Relaxed crystal structures

LaAuSn (P63mc), relaxed in r2SCAN+rVV10:
{"group": "P6_3mc", "cell": {"a": 4.749, "c": 7.958}, "sites": [["La", "2a", 0, 0, 0.25], ["Au", "2b", "1/3", "2/3", 0.0486], ["Sn", "2b", "1/3", "2/3", 0.4736]]}

PaIrSn (F-43m), relaxed in r2SCAN+rVV10:
{"group": "F-43m", "cell": {"a": 6.572}, "sites": [["Pa", "4a", 0, 0, 0], ["Ir", "4c", 0.25, 0.25, 0.25], ["Sn", "4b", 0.5, 0.5, 0.5]]}

AcAuSn (F-43m), relaxed in r2SCAN+rVV10:
{"group": "F-43m", "cell": {"a": 7.131}, "sites": [["Ac", "4a", 0, 0, 0], ["Au", "4c", 0.25, 0.25, 0.25], ["Sn", "4b", 0.5, 0.5, 0.5]]}

AcAuSn (P63mc), relaxed in r2SCAN+rVV10:
{"group": "P6_3mc", "cell": {"a": 4.756, "c": 8.736}, "sites": [["Ac", "2a", 0, 0, 0.25], ["Au", "2b", "1/3", "2/3", 0.0161], ["Sn", "2b", "1/3", "2/3", 0.4903]]}

HgSnPo (P4/nmm), relaxed in r2SCAN+rVV10:
{"group": "P4/nmm", "origin": 2, "cell": {"a": 4.586, "c": 8.896}, "sites": [["Hg", "2a", 0.75, 0.25, 0], ["Sn", "2c", 0.25, 0.25, 0.3232], ["Po", "2c", 0.25, 0.25, 0.6632]]}

LaAuSn (F-43m), relaxed in r2SCAN+rVV10:
{"group": "F-43m", "cell": {"a": 6.933}, "sites": [["La", "4a", 0, 0, 0], ["Au", "4c", 0.25, 0.25, 0.25], ["Sn", "4b", 0.5, 0.5, 0.5]]}
